Y2InP3 (P-6m2)

Y2InP3 was derived from Y2InAs3 (P-6m2; itself a randomly generated crystal) by replacing As by P.

The geometry is from PBEsol (GPAW, 550 eV cutoff) under symmetry constraints. Values from the machine-learned potential PET-MAD-S 1.6 follow a separate relaxation.

Computing times, on virtual CPUs of a shared server
Method | k-points | One run
PBEsol (GPAW) | 11×11×4 | 2.2 min on 2 CPUs
PET-MAD-S 1.6 | n/a | under 1 s on 1 CPU
One run is the wall time to compute the 6-atom cell from scratch, at fixed geometry with those k-points, plus any analysis of its bands, orbitals and charges, which differs between methods.

A machine-learned potential finds that this structure, once disturbed, distorts and gains at least 60 meV per atom. The density of states is a broadened average over interpolated bands, and can be 20% or more from the value at the Fermi level itself. The formation energy's elemental references include orthorhombic P.

Hexagonal, P-6m2 (No. 187), with a = 3.897 Å, c = 10.014 Å
P 2h (1/3, 2/3, 0.3371), 1a (0, 0, 0)
Y 2i (2/3, 1/3, 0.1726)
In 1f (2/3, 1/3, 1/2)

At 0 K, PET-MAD-S 1.6 finds it unstable against strain.

Property | Method and value
Formation energy (eV/atom) | PBEsol gives −0.947, PET-MAD-S 1.6 gives −1.090
Volume per atom (Å³) | PBEsol gives 21.95, PET-MAD-S 1.6 gives 22.79
Density of states at E_F (states/eV per atom) | PBEsol gives 0.21

It has no band gap in PBEsol, and the states at the Fermi level are mainly P p and Y d.